Relaxed point defects in Hf3Zr2N4 (C2/m)

Each is one defect in a periodic cell, named by the atoms that it adds and removes. Nearby atoms may have rearranged, and its site needn't be the most stable one. Unless it was free, the lattice is the bulk crystal's, which may come from another functional.

One interstitial P atom (Hf24N32PZr16), relaxed in r2SCAN with the lattice free:
73
Lattice="3.8943 6.4406 -6.964 -7.7886 0 13.9281 10.6727 0 -0.0271" pbc="T T T"
Hf 11.709 6.418 -5.618
N 10.283 4.831 -5.006
N 4.949 6.437 -4.986
Zr 3.527 4.831 -4.242
Zr 8.878 6.435 -4.241
Zr 5.789 3.2 -2.827
Zr 11.142 4.831 -2.836
N 9.724 3.219 -2.076
N 4.353 4.831 -2.104
Hf 2.949 3.216 -1.454
Hf 8.311 1.619 -1.443
Hf 8.305 4.831 -1.445
N 1.518 1.608 -0.671
N 6.851 3.188 -0.734
N 1.524 4.831 -0.663
Hf 5.37 4.831 -0.167
Hf 0.07 3.229 -0.064
Hf 0.07 6.433 -0.064
Hf 5.374 1.606 -0.048
N 9.288 1.581 0.549
N 9.28 4.831 0.545
N 3.921 0.001 0.59
N 3.887 3.215 0.574
Hf 7.867 3.092 1.243
Hf 2.45 1.586 1.317
Hf 2.48 4.831 1.378
N 6.378 1.581 1.946
N 1.057 3.236 1.96
N 1.057 6.426 1.96
P 6.405 4.831 2.056
Zr -0.376 1.61 2.735
Zr -0.411 4.831 2.734
Zr 4.858 3.14 2.78
N 3.406 4.831 3.452
Zr 1.895 0.022 4.137
Zr 7.268 1.605 4.127
Zr 1.885 3.258 4.124
Zr 1.885 6.404 4.124
Zr 7.307 4.831 4.303
N 5.83 0.003 4.888
N 0.496 1.617 4.915
N 5.808 3.219 4.912
N 0.504 4.831 4.921
Hf -0.946 0.006 5.51
Hf 4.417 1.603 5.521
Hf -0.918 3.213 5.541
Hf 4.388 4.831 5.489
N 2.957 0.033 6.23
N -2.376 1.614 6.293
N 2.954 3.241 6.269
N -2.351 4.831 6.345
N 2.954 6.422 6.269
Hf 1.48 1.616 6.916
Hf 1.481 4.831 6.937
Hf -3.853 3.217 6.952
N -0.007 0.006 7.539
N 5.394 1.641 7.513
N 5.359 4.831 7.521
N 0.027 3.22 7.554
Hf 3.973 0.13 8.208
Hf -1.445 1.636 8.281
Hf 3.921 3.244 8.31
Hf -1.418 4.831 8.308
N 2.483 1.64 8.91
N -2.84 3.225 8.942
Zr 0.964 0.081 9.744
Zr -4.27 1.611 9.699
Zr 1.089 3.228 9.687
Zr 3.373 1.617 11.091
N 1.914 0.002 11.876
N -3.398 1.605 11.879
Hf -4.812 0.009 12.505
Hf -7.747 0.005 13.916
